Relaxed structures from a DFT study of Co at the coincidence interface of Mo(110) with Ta-terminated WC-type TaN(0001)

They can include metastable forms and reference structures, such as a clean host or a free molecule. Learned potentials proposed many of the starting structures, and made any amorphous part.

A slab (CoMo89N42Ta56, net moment 2.2 μB), relaxed in r2SCAN with the first 43 atoms held:
188
Lattice="0 7.7175 0 -13.6428 0 0 0 0 35.09" pbc="T T F"
N -2.921 0.584 13.675
N -5.828 1.098 13.682
N -8.746 1.564 13.696
N -11.68 2.104 13.707
N -0.978 2.755 13.675
N -3.889 3.339 13.678
N -6.8 3.826 13.684
N -9.723 4.302 13.704
N -12.662 4.89 13.697
N -1.952 5.534 13.675
N -4.857 6.083 13.681
N -7.773 6.551 13.688
N -10.701 7.053 13.709
N 0 7.683 13.682
Ta -1.297 1.133 15.141
Ta -12.984 3.204 15.148
Ta -2.275 3.939 15.149
Ta -0.32 6.031 15.143
Ta -11.999 0.39 15.154
Ta -4.219 1.757 15.163
Ta -7.124 2.152 15.162
Ta -10.029 2.562 15.171
Ta -5.192 4.478 15.163
Ta -8.088 4.849 15.164
Ta -11.01 5.319 15.166
Ta -3.247 6.723 15.158
Ta -6.16 7.177 15.162
Ta -9.056 7.554 15.168
Mo -5.319 0.777 17.499
Mo -13.533 0.854 17.535
Mo -8.064 0.914 17.482
Mo -10.793 0.975 17.549
Mo -6.231 3.389 17.485
Mo -0.805 3.413 17.541
Mo -8.98 3.528 17.492
Mo -4.416 5.9 17.528
Mo -7.147 6.01 17.481
Mo -9.89 6.125 17.516
Mo -2.626 0.784 17.587
Mo -3.522 3.332 17.566
Mo -11.696 3.512 17.573
Mo -12.614 6.034 17.56
Mo -1.721 5.962 17.573
Ta -12.003 0.514 6.506
Ta -1.284 1.071 6.501
Ta -4.21 1.624 6.5
Ta -7.134 2.17 6.505
Ta -10.056 2.718 6.508
Ta -12.978 3.272 6.504
Ta -2.26 3.829 6.5
Ta -5.185 4.379 6.502
Ta -8.108 4.925 6.506
Ta -11.03 5.474 6.507
Ta -0.309 6.03 6.503
Ta -3.235 6.586 6.5
Ta -6.16 7.134 6.503
Ta -9.082 7.68 6.507
N -2.911 0.523 7.968
N -5.835 1.071 7.971
N -8.758 1.614 7.976
N -11.68 2.165 7.975
N -0.961 2.725 7.97
N -3.886 3.28 7.968
N -6.809 3.824 7.972
N -9.732 4.368 7.977
N -12.655 4.924 7.974
N -1.936 5.484 7.968
N -4.86 6.035 7.969
N -7.784 6.577 7.974
N -10.706 7.125 7.976
N -13.629 7.683 7.971
Ta -12.007 0.506 9.383
Ta -1.288 1.07 9.376
Ta -4.213 1.625 9.376
Ta -7.136 2.166 9.381
Ta -10.059 2.708 9.386
Ta -12.982 3.266 9.381
Ta -2.263 3.829 9.376
Ta -5.187 4.379 9.378
Ta -8.111 4.918 9.383
Ta -11.033 5.465 9.385
Ta -0.314 6.027 9.379
Ta -3.238 6.587 9.376
Ta -6.162 7.132 9.379
Ta -9.085 7.671 9.385
N -2.914 0.534 10.819
N -5.835 1.074 10.823
N -8.758 1.602 10.832
N -11.682 2.153 10.831
N -0.964 2.729 10.821
N -3.887 3.29 10.819
N -6.809 3.822 10.825
N -9.733 4.354 10.833
N -12.657 4.916 10.827
N -1.939 5.491 10.819
N -4.861 6.042 10.821
N -7.783 6.57 10.829
N -10.707 7.11 10.833
N -13.632 7.681 10.823
Ta -12.009 0.488 12.272
Ta -1.292 1.083 12.262
Ta -4.215 1.648 12.265
Ta -7.134 2.166 12.27
Ta -10.059 2.683 12.277
Ta -12.984 3.258 12.269
Ta -2.267 3.85 12.262
Ta -5.188 4.398 12.267
Ta -8.109 4.907 12.272
Ta -11.034 5.44 12.276
Ta -0.317 6.03 12.265
Ta -3.241 6.611 12.264
Ta -6.161 7.142 12.268
Ta -9.084 7.651 12.275
Mo -4.436 2.127 19.746
Mo -9.877 2.175 19.735
Mo -7.157 2.155 19.71
Mo -10.791 4.749 19.747
Mo -8.063 4.739 19.713
Mo -5.343 4.707 19.73
Mo -8.971 7.318 19.72
Mo -6.25 7.288 19.715
Mo -1.696 2.131 19.785
Mo -12.621 2.166 19.782
Mo -13.528 4.727 19.797
Mo -2.608 4.698 19.77
Mo -11.708 7.319 19.761
Mo -3.524 7.27 19.759
Mo -0.789 7.287 19.798
Mo -13.52 0.866 21.992
Mo -10.789 0.874 21.976
Mo -8.069 0.869 21.955
Mo -5.345 0.859 21.963
Mo -2.619 0.862 21.987
Mo -11.697 3.443 21.985
Mo -8.976 3.447 21.959
Mo -6.256 3.434 21.954
Mo -3.529 3.429 21.982
Mo -0.794 3.44 21.994
Mo -12.607 6.012 21.988
Mo -9.883 6.02 21.966
Mo -7.164 6.012 21.95
Mo -4.437 6.001 21.971
Mo -1.707 6.011 21.989
Mo -12.612 2.152 24.213
Mo -9.883 2.155 24.203
Mo -7.159 2.158 24.196
Mo -4.434 2.156 24.197
Mo -1.7 2.152 24.213
Mo -13.524 4.725 24.216
Mo -10.792 4.727 24.209
Mo -8.062 4.727 24.2
Mo -5.345 4.732 24.198
Mo -2.612 4.726 24.21
Mo -11.703 7.299 24.213
Mo -8.972 7.301 24.201
Mo -6.252 7.301 24.195
Mo -3.523 7.297 24.207
Mo -0.795 7.299 24.217
Mo -8.064 0.875 26.441
Mo -5.347 0.861 26.422
Mo -8.972 3.444 26.441
Mo -6.23 3.43 26.447
Mo -3.52 3.45 26.427
Mo -9.881 6.016 26.445
Mo -7.154 6.018 26.443
Mo -4.434 6.013 26.443
Mo -13.525 0.864 26.452
Mo -10.791 0.869 26.451
Mo -2.637 0.878 26.455
Mo -11.701 3.438 26.453
Mo -0.795 3.433 26.453
Mo -12.613 6.009 26.452
Mo -1.709 6.01 26.456
Co -4.436 2.159 28.478
Mo -12.619 2.149 28.577
Mo -1.699 2.136 28.56
Mo -9.875 2.154 28.575
Mo -7.161 2.178 28.558
Mo -13.534 4.719 28.566
Mo -10.787 4.716 28.573
Mo -8.05 4.731 28.563
Mo -5.355 4.739 28.557
Mo -2.641 4.707 28.557
Mo -11.706 7.303 28.572
Mo -8.964 7.305 28.563
Mo -6.221 7.325 28.553
Mo -3.509 7.297 28.559
Mo -0.809 7.295 28.567

A slab (CoMo90N42Ta56, net moment 0.9 μB), relaxed in r2SCAN with the first 43 atoms held:
189
Lattice="0 7.7175 0 -13.6428 0 0 0 0 35.09" pbc="T T F"
N -2.921 0.584 13.675
N -5.828 1.098 13.682
N -8.746 1.564 13.696
N -11.68 2.104 13.707
N -0.978 2.755 13.675
N -3.889 3.339 13.678
N -6.8 3.826 13.684
N -9.723 4.302 13.704
N -12.662 4.89 13.697
N -1.952 5.534 13.675
N -4.857 6.083 13.681
N -7.773 6.551 13.688
N -10.701 7.053 13.709
N 0 7.683 13.682
Ta -1.297 1.133 15.141
Ta -12.984 3.204 15.148
Ta -2.275 3.939 15.149
Ta -0.32 6.031 15.143
Ta -11.999 0.39 15.154
Ta -4.219 1.757 15.163
Ta -7.124 2.152 15.162
Ta -10.029 2.562 15.171
Ta -5.192 4.478 15.163
Ta -8.088 4.849 15.164
Ta -11.01 5.319 15.166
Ta -3.247 6.723 15.158
Ta -6.16 7.177 15.162
Ta -9.056 7.554 15.168
Mo -5.319 0.777 17.499
Mo -13.533 0.854 17.535
Mo -8.064 0.914 17.482
Mo -10.793 0.975 17.549
Mo -6.231 3.389 17.485
Mo -0.805 3.413 17.541
Mo -8.98 3.528 17.492
Mo -4.416 5.9 17.528
Mo -7.147 6.01 17.481
Mo -9.89 6.125 17.516
Mo -2.626 0.784 17.587
Mo -3.522 3.332 17.566
Mo -11.696 3.512 17.573
Mo -12.614 6.034 17.56
Mo -1.721 5.962 17.573
Co -13.611 0.007 4.678
Ta -11.98 0.515 6.498
Ta -1.305 1.079 6.493
Ta -4.217 1.626 6.504
Ta -7.131 2.175 6.504
Ta -10.05 2.726 6.509
Ta -12.98 3.251 6.495
Ta -2.269 3.829 6.505
Ta -5.186 4.387 6.501
Ta -8.111 4.926 6.504
Ta -11.042 5.476 6.498
Ta -0.311 6.007 6.485
Ta -3.229 6.588 6.492
Ta -6.157 7.134 6.502
Ta -9.074 7.678 6.507
N -2.925 0.521 7.973
N -5.837 1.072 7.971
N -8.755 1.615 7.974
N -11.675 2.173 7.979
N -0.962 2.733 7.973
N -3.89 3.281 7.97
N -6.81 3.826 7.971
N -9.733 4.371 7.97
N -12.647 4.91 7.967
N -1.949 5.479 7.971
N -4.859 6.037 7.964
N -7.782 6.578 7.973
N -10.694 7.117 7.979
N -13.629 7.68 7.958
Ta -12.006 0.505 9.383
Ta -1.288 1.069 9.377
Ta -4.214 1.625 9.379
Ta -7.137 2.167 9.382
Ta -10.059 2.708 9.386
Ta -12.981 3.266 9.38
Ta -2.263 3.829 9.379
Ta -5.188 4.38 9.378
Ta -8.11 4.919 9.383
Ta -11.032 5.464 9.383
Ta -0.313 6.027 9.375
Ta -3.239 6.587 9.376
Ta -6.162 7.132 9.38
Ta -9.084 7.671 9.385
N -2.914 0.534 10.82
N -5.836 1.074 10.824
N -8.757 1.602 10.833
N -11.682 2.153 10.831
N -0.964 2.728 10.823
N -3.889 3.29 10.821
N -6.809 3.823 10.826
N -9.733 4.355 10.833
N -12.657 4.916 10.827
N -1.939 5.492 10.82
N -4.861 6.043 10.821
N -7.782 6.57 10.829
N -10.707 7.11 10.833
N -13.632 7.68 10.82
Ta -12.009 0.488 12.271
Ta -1.292 1.083 12.26
Ta -4.215 1.648 12.266
Ta -7.134 2.166 12.27
Ta -10.059 2.683 12.277
Ta -12.984 3.258 12.269
Ta -2.267 3.85 12.262
Ta -5.188 4.398 12.267
Ta -8.109 4.907 12.272
Ta -11.035 5.441 12.275
Ta -0.317 6.03 12.263
Ta -3.241 6.611 12.263
Ta -6.16 7.142 12.268
Ta -9.084 7.651 12.275
Mo -4.436 2.127 19.746
Mo -9.879 2.174 19.734
Mo -7.157 2.153 19.708
Mo -10.792 4.748 19.747
Mo -8.064 4.737 19.711
Mo -5.344 4.706 19.73
Mo -8.971 7.316 19.721
Mo -6.251 7.287 19.715
Mo -1.696 2.13 19.784
Mo -12.621 2.166 19.781
Mo -13.529 4.727 19.797
Mo -2.608 4.697 19.769
Mo -11.708 7.319 19.761
Mo -3.524 7.268 19.759
Mo -0.789 7.286 19.798
Mo -13.522 0.864 21.991
Mo -10.791 0.873 21.974
Mo -8.07 0.869 21.955
Mo -5.348 0.856 21.962
Mo -2.621 0.859 21.989
Mo -11.698 3.441 21.983
Mo -8.976 3.445 21.959
Mo -6.256 3.433 21.956
Mo -3.53 3.427 21.98
Mo -0.795 3.436 21.993
Mo -12.608 6.01 21.989
Mo -9.884 6.019 21.966
Mo -7.163 6.01 21.953
Mo -4.438 5.998 21.97
Mo -1.71 6.008 21.993
Mo -12.614 2.151 24.213
Mo -9.884 2.151 24.203
Mo -7.16 2.152 24.198
Mo -4.436 2.153 24.204
Mo -1.703 2.151 24.215
Mo -13.524 4.723 24.214
Mo -10.794 4.723 24.209
Mo -8.067 4.725 24.198
Mo -5.345 4.725 24.2
Mo -2.615 4.723 24.213
Mo -11.704 7.296 24.212
Mo -8.975 7.297 24.199
Mo -6.253 7.298 24.199
Mo -3.526 7.297 24.209
Mo -0.792 7.296 24.215
Mo -10.793 0.864 26.447
Mo -8.068 0.865 26.441
Mo -5.345 0.863 26.443
Mo -2.617 0.864 26.449
Mo -11.703 3.436 26.45
Mo -8.976 3.437 26.442
Mo -6.253 3.436 26.441
Mo -3.528 3.436 26.447
Mo -9.884 6.009 26.445
Mo -7.161 6.009 26.44
Mo -4.437 6.009 26.445
Mo -13.526 0.864 26.453
Mo -0.795 3.436 26.452
Mo -12.614 6.009 26.452
Mo -1.706 6.009 26.451
Mo -12.616 2.148 28.574
Mo -9.885 2.146 28.572
Mo -7.16 2.15 28.57
Mo -4.434 2.155 28.573
Mo -1.704 2.154 28.575
Mo -13.527 4.722 28.575
Mo -10.795 4.718 28.573
Mo -8.068 4.72 28.57
Mo -5.343 4.727 28.571
Mo -2.614 4.727 28.574
Mo -11.705 7.291 28.573
Mo -8.977 7.292 28.571
Mo -6.252 7.298 28.57
Mo -3.524 7.3 28.574
Mo -0.794 7.297 28.575

A slab (CoMo90N42Ta56, net moment 0.7 μB), relaxed in r2SCAN with the first 43 atoms held:
189
Lattice="0 7.7175 0 -13.6428 0 0 0 0 35.09" pbc="T T F"
N -2.921 0.584 13.675
N -5.828 1.098 13.682
N -8.746 1.564 13.696
N -11.68 2.104 13.707
N -0.978 2.755 13.675
N -3.889 3.339 13.678
N -6.8 3.826 13.684
N -9.723 4.302 13.704
N -12.662 4.89 13.697
N -1.952 5.534 13.675
N -4.857 6.083 13.681
N -7.773 6.551 13.688
N -10.701 7.053 13.709
N 0 7.683 13.682
Ta -1.297 1.133 15.141
Ta -12.984 3.204 15.148
Ta -2.275 3.939 15.149
Ta -0.32 6.031 15.143
Ta -11.999 0.39 15.154
Ta -4.219 1.757 15.163
Ta -7.124 2.152 15.162
Ta -10.029 2.562 15.171
Ta -5.192 4.478 15.163
Ta -8.088 4.849 15.164
Ta -11.01 5.319 15.166
Ta -3.247 6.723 15.158
Ta -6.16 7.177 15.162
Ta -9.056 7.554 15.168
Mo -5.319 0.777 17.499
Mo -13.533 0.854 17.535
Mo -8.064 0.914 17.482
Mo -10.793 0.975 17.549
Mo -6.231 3.389 17.485
Mo -0.805 3.413 17.541
Mo -8.98 3.528 17.492
Mo -4.416 5.9 17.528
Mo -7.147 6.01 17.481
Mo -9.89 6.125 17.516
Mo -2.626 0.784 17.587
Mo -3.522 3.332 17.566
Mo -11.696 3.512 17.573
Mo -12.614 6.034 17.56
Mo -1.721 5.962 17.573
Co -1.629 7.084 4.674
Ta -11.986 0.517 6.493
Ta -1.282 1.096 6.496
Ta -4.22 1.633 6.489
Ta -7.13 2.174 6.503
Ta -10.053 2.717 6.509
Ta -12.977 3.27 6.509
Ta -2.26 3.819 6.485
Ta -5.192 4.377 6.506
Ta -8.11 4.927 6.504
Ta -11.027 5.468 6.508
Ta -0.282 6.004 6.502
Ta -3.278 6.572 6.499
Ta -6.165 7.133 6.505
Ta -9.08 7.684 6.506
N -2.917 0.527 7.958
N -5.84 1.073 7.967
N -8.758 1.614 7.976
N -11.676 2.163 7.972
N -0.958 2.74 7.972
N -3.89 3.278 7.96
N -6.811 3.824 7.973
N -9.731 4.369 7.977
N -12.636 4.91 7.983
N -1.939 5.478 7.956
N -4.883 6.029 7.978
N -7.785 6.578 7.974
N -10.701 7.126 7.972
N -13.622 7.683 7.959
Ta -12.007 0.505 9.381
Ta -1.288 1.07 9.374
Ta -4.212 1.625 9.374
Ta -7.137 2.166 9.383
Ta -10.057 2.707 9.387
Ta -12.98 3.265 9.385
Ta -2.264 3.832 9.373
Ta -5.189 4.378 9.381
Ta -8.111 4.918 9.384
Ta -11.03 5.465 9.388
Ta -0.312 6.027 9.377
Ta -3.239 6.588 9.375
Ta -6.164 7.133 9.382
Ta -9.085 7.671 9.386
N -2.913 0.534 10.816
N -5.834 1.075 10.823
N -8.758 1.602 10.833
N -11.682 2.152 10.831
N -0.965 2.729 10.82
N -3.887 3.289 10.818
N -6.809 3.822 10.827
N -9.732 4.354 10.834
N -12.657 4.916 10.828
N -1.939 5.492 10.816
N -4.861 6.043 10.822
N -7.783 6.57 10.829
N -10.707 7.111 10.833
N -13.632 7.681 10.82
Ta -12.009 0.488 12.271
Ta -1.293 1.083 12.26
Ta -4.214 1.648 12.264
Ta -7.134 2.166 12.271
Ta -10.059 2.683 12.278
Ta -12.984 3.258 12.27
Ta -2.267 3.85 12.261
Ta -5.187 4.397 12.267
Ta -8.109 4.907 12.273
Ta -11.035 5.44 12.277
Ta -0.317 6.03 12.264
Ta -3.241 6.611 12.262
Ta -6.16 7.142 12.269
Ta -9.084 7.651 12.276
Mo -4.435 2.128 19.746
Mo -9.878 2.175 19.734
Mo -7.157 2.155 19.708
Mo -10.791 4.749 19.747
Mo -8.064 4.738 19.711
Mo -5.344 4.707 19.73
Mo -8.97 7.317 19.721
Mo -6.25 7.288 19.715
Mo -1.695 2.132 19.784
Mo -12.62 2.167 19.781
Mo -13.528 4.728 19.797
Mo -2.607 4.698 19.769
Mo -11.707 7.32 19.761
Mo -3.523 7.269 19.759
Mo -0.789 7.288 19.798
Mo -13.521 0.866 21.991
Mo -10.79 0.875 21.974
Mo -8.068 0.871 21.955
Mo -5.346 0.858 21.962
Mo -2.619 0.861 21.989
Mo -11.697 3.444 21.983
Mo -8.975 3.447 21.959
Mo -6.255 3.435 21.956
Mo -3.528 3.429 21.981
Mo -0.794 3.439 21.993
Mo -12.607 6.013 21.989
Mo -9.882 6.021 21.966
Mo -7.162 6.012 21.953
Mo -4.437 6 21.971
Mo -1.708 6.01 21.993
Mo -12.612 2.154 24.213
Mo -9.882 2.154 24.203
Mo -7.158 2.156 24.198
Mo -4.434 2.156 24.204
Mo -1.702 2.154 24.215
Mo -13.523 4.726 24.214
Mo -10.792 4.727 24.209
Mo -8.065 4.728 24.198
Mo -5.343 4.729 24.2
Mo -2.613 4.727 24.213
Mo -11.702 7.299 24.212
Mo -8.973 7.3 24.199
Mo -6.251 7.301 24.199
Mo -3.524 7.3 24.209
Mo -0.79 7.299 24.215
Mo -10.791 0.868 26.447
Mo -8.066 0.869 26.441
Mo -5.342 0.867 26.443
Mo -2.615 0.868 26.449
Mo -11.701 3.44 26.45
Mo -8.974 3.441 26.442
Mo -6.25 3.44 26.441
Mo -3.525 3.441 26.447
Mo -9.882 6.013 26.445
Mo -7.158 6.013 26.439
Mo -4.434 6.013 26.445
Mo -13.523 0.868 26.453
Mo -0.792 3.44 26.452
Mo -12.612 6.013 26.452
Mo -1.704 6.013 26.451
Mo -12.614 2.152 28.574
Mo -9.882 2.151 28.572
Mo -7.157 2.155 28.57
Mo -4.431 2.16 28.573
Mo -1.701 2.159 28.575
Mo -13.524 4.727 28.575
Mo -10.792 4.723 28.573
Mo -8.066 4.725 28.57
Mo -5.34 4.732 28.571
Mo -2.611 4.732 28.574
Mo -11.702 7.296 28.573
Mo -8.974 7.296 28.571
Mo -6.249 7.302 28.57
Mo -3.521 7.305 28.574
Mo -0.791 7.302 28.575

A slab (CoMo90N42Ta56, net moment 1.7 μB), relaxed in r2SCAN with the first 43 atoms held:
189
Lattice="0 7.7175 0 -13.6428 0 0 0 0 35.09" pbc="T T F"
N -2.921 0.584 13.675
N -5.828 1.098 13.682
N -8.746 1.564 13.696
N -11.68 2.104 13.707
N -0.978 2.755 13.675
N -3.889 3.339 13.678
N -6.8 3.826 13.684
N -9.723 4.302 13.704
N -12.662 4.89 13.697
N -1.952 5.534 13.675
N -4.857 6.083 13.681
N -7.773 6.551 13.688
N -10.701 7.053 13.709
N 0 7.683 13.682
Ta -1.297 1.133 15.141
Ta -12.984 3.204 15.148
Ta -2.275 3.939 15.149
Ta -0.32 6.031 15.143
Ta -11.999 0.39 15.154
Ta -4.219 1.757 15.163
Ta -7.124 2.152 15.162
Ta -10.029 2.562 15.171
Ta -5.192 4.478 15.163
Ta -8.088 4.849 15.164
Ta -11.01 5.319 15.166
Ta -3.247 6.723 15.158
Ta -6.16 7.177 15.162
Ta -9.056 7.554 15.168
Mo -5.319 0.777 17.499
Mo -13.533 0.854 17.535
Mo -8.064 0.914 17.482
Mo -10.793 0.975 17.549
Mo -6.231 3.389 17.485
Mo -0.805 3.413 17.541
Mo -8.98 3.528 17.492
Mo -4.416 5.9 17.528
Mo -7.147 6.01 17.481
Mo -9.89 6.125 17.516
Mo -2.626 0.784 17.587
Mo -3.522 3.332 17.566
Mo -11.696 3.512 17.573
Mo -12.614 6.034 17.56
Mo -1.721 5.962 17.573
Ta -12.003 0.514 6.506
Ta -1.284 1.071 6.501
Ta -4.21 1.624 6.5
Ta -7.134 2.171 6.505
Ta -10.056 2.718 6.508
Ta -12.978 3.272 6.504
Ta -2.259 3.829 6.5
Ta -5.185 4.379 6.502
Ta -8.108 4.925 6.506
Ta -11.029 5.474 6.507
Ta -0.309 6.03 6.503
Ta -3.235 6.586 6.5
Ta -6.16 7.134 6.503
Ta -9.082 7.68 6.507
N -2.911 0.523 7.968
N -5.835 1.071 7.971
N -8.758 1.614 7.976
N -11.68 2.165 7.975
N -0.961 2.725 7.97
N -3.886 3.28 7.968
N -6.809 3.824 7.972
N -9.732 4.368 7.977
N -12.655 4.924 7.974
N -1.936 5.484 7.968
N -4.86 6.035 7.969
N -7.784 6.577 7.974
N -10.706 7.125 7.976
N -13.629 7.683 7.971
Ta -12.007 0.506 9.383
Ta -1.288 1.07 9.376
Ta -4.213 1.625 9.376
Ta -7.136 2.166 9.381
Ta -10.059 2.708 9.386
Ta -12.982 3.266 9.381
Ta -2.263 3.829 9.376
Ta -5.187 4.379 9.378
Ta -8.111 4.918 9.383
Ta -11.033 5.465 9.385
Ta -0.314 6.027 9.379
Ta -3.238 6.587 9.376
Ta -6.162 7.132 9.379
Ta -9.085 7.671 9.385
N -2.913 0.534 10.819
N -5.835 1.074 10.823
N -8.758 1.602 10.832
N -11.682 2.153 10.831
N -0.964 2.729 10.821
N -3.887 3.29 10.819
N -6.809 3.822 10.826
N -9.733 4.354 10.833
N -12.657 4.916 10.827
N -1.939 5.491 10.819
N -4.861 6.042 10.821
N -7.783 6.57 10.829
N -10.707 7.11 10.833
N -13.632 7.681 10.823
Ta -12.009 0.488 12.272
Ta -1.292 1.083 12.262
Ta -4.215 1.648 12.265
Ta -7.134 2.166 12.27
Ta -10.059 2.683 12.277
Ta -12.984 3.258 12.269
Ta -2.267 3.85 12.262
Ta -5.188 4.398 12.267
Ta -8.109 4.907 12.272
Ta -11.034 5.44 12.276
Ta -0.317 6.03 12.265
Ta -3.241 6.611 12.264
Ta -6.16 7.142 12.268
Ta -9.084 7.651 12.275
Mo -4.436 2.127 19.747
Mo -9.878 2.175 19.736
Mo -7.157 2.155 19.71
Mo -10.791 4.75 19.747
Mo -8.063 4.737 19.713
Mo -5.343 4.707 19.731
Mo -8.969 7.318 19.721
Mo -6.251 7.288 19.715
Mo -1.695 2.131 19.784
Mo -12.62 2.168 19.78
Mo -13.527 4.728 19.797
Mo -2.607 4.697 19.769
Mo -11.707 7.32 19.761
Mo -3.523 7.269 19.759
Mo -0.789 7.288 19.797
Mo -13.519 0.868 21.993
Mo -10.788 0.878 21.973
Mo -8.068 0.871 21.956
Mo -5.346 0.857 21.963
Mo -2.62 0.861 21.989
Mo -11.696 3.444 21.985
Mo -8.973 3.448 21.961
Mo -6.256 3.434 21.957
Mo -3.528 3.429 21.983
Mo -0.794 3.438 21.993
Mo -12.606 6.013 21.989
Mo -9.882 6.023 21.968
Mo -7.162 6.012 21.955
Mo -4.439 5.998 21.969
Mo -1.71 6.009 21.994
Mo -12.612 2.156 24.216
Mo -9.882 2.155 24.206
Mo -7.158 2.156 24.201
Mo -4.437 2.158 24.202
Mo -1.703 2.153 24.212
Mo -13.521 4.728 24.212
Mo -10.788 4.725 24.206
Mo -8.065 4.728 24.201
Mo -5.342 4.728 24.203
Mo -2.613 4.725 24.215
Mo -11.703 7.299 24.214
Mo -8.974 7.302 24.202
Mo -6.25 7.3 24.202
Mo -3.523 7.3 24.211
Mo -0.79 7.299 24.207
Mo -2.627 0.846 26.418
Mo -8.069 0.87 26.446
Mo -5.342 0.864 26.443
Mo -8.975 3.444 26.445
Mo -6.249 3.437 26.444
Mo -12.599 6.036 26.42
Mo -9.882 6.017 26.445
Mo -7.156 6.013 26.445
Mo -4.428 5.999 26.45
Mo -1.699 6.013 26.449
Mo -13.528 0.868 26.45
Mo -10.797 0.882 26.451
Mo -11.7 3.446 26.452
Mo -3.525 3.436 26.45
Mo -0.792 3.441 26.452
Mo -1.72 2.131 28.591
Mo -12.634 2.174 28.646
Mo -9.892 2.157 28.58
Mo -7.159 2.155 28.573
Mo -4.437 2.162 28.58
Mo -10.784 4.72 28.58
Mo -8.063 4.724 28.573
Mo -5.331 4.725 28.579
Mo -2.591 4.711 28.643
Mo -13.506 4.755 28.591
Mo -11.709 7.303 28.561
Mo -8.975 7.299 28.573
Mo -6.248 7.3 28.571
Mo -3.514 7.299 28.561
Mo -0.789 7.301 28.585
Co -0.787 3.44 30.354
